Relaxed surfaces of Gd2ZnAs2O (R-3m)

Miller indices refer to the conventional cell with roughly a = 4.1 Å, c = 51.5 Å. A slab's termination, or an adsorbate's site, needn't be the most stable one. Unless it was free, the lattice is the bulk crystal's, which may come from another functional.

A (0001) slab (4 As, 4 Gd, 2 O and 2 Zn atoms), relaxed in r2SCAN:
12
Lattice="4.0598 0 0 -2.0299 3.5159 0 0 0 30.8023" pbc="T T F"
Zn 0 0 7.976
As 2.03 1.172 8.359
Gd 0 2.344 10.456
As 0 0 11.985
Gd 2.03 1.172 14.003
O 0 2.344 14.556
O 2.03 1.172 16.246
Gd 0 2.344 16.799
As 0 0 18.816
Gd 2.03 1.172 20.346
As 0 2.344 22.443
Zn 0 0 22.827

A (01-18) slab (16 As, 16 Gd, 8 O and 8 Zn atoms), relaxed in r2SCAN with the first 24 atoms held:
48
Lattice="4.0598 0 0 0 19.6183 0 0 0 26.5399" pbc="T T F"
Zn 2.03 5.093 10.778
O 2.03 14.956 10.807
As 0 3.837 11.429
Gd 2.03 1.55 11.519
As 2.03 11.576 11.637
Gd 0 13.91 11.572
As 0 19.259 11.814
Gd 0 9.667 11.932
Gd 2.03 16.926 11.879
As 2.03 7.38 12.023
O 0 15.88 12.644
Zn 0 6.124 12.673
Zn 0 3.413 13.867
O 0 13.275 13.896
As 2.03 2.157 14.517
Gd 0 19.488 14.607
As 0 9.896 14.726
Gd 2.03 12.23 14.661
As 2.03 17.579 14.903
Gd 2.03 7.987 15.021
Gd 0 15.245 14.967
As 0 5.7 15.111
O 2.03 14.2 15.733
Zn 2.03 4.444 15.762
O 0 16.567 8.089
Zn 0 6.779 8.231
As 2.03 5.449 8.257
As 0 13.281 8.427
Gd 0 3.264 8.549
As 2.03 1.321 8.605
Gd 2.03 15.553 8.599
As 0 9.141 8.733
Gd 2.03 11.491 8.806
Gd 0 18.497 9.004
Zn 2.03 8.134 9.657
O 2.03 17.596 9.703
O 2.03 11.56 16.837
Zn 2.03 1.403 16.884
Gd 0 10.658 17.536
Gd 2.03 17.664 17.734
As 0 0.396 17.807
As 2.03 8.216 17.934
Gd 2.03 13.603 17.941
Gd 0 6.273 17.991
As 0 15.873 18.113
Zn 0 2.758 18.309
As 2.03 4.088 18.283
O 0 12.588 18.452
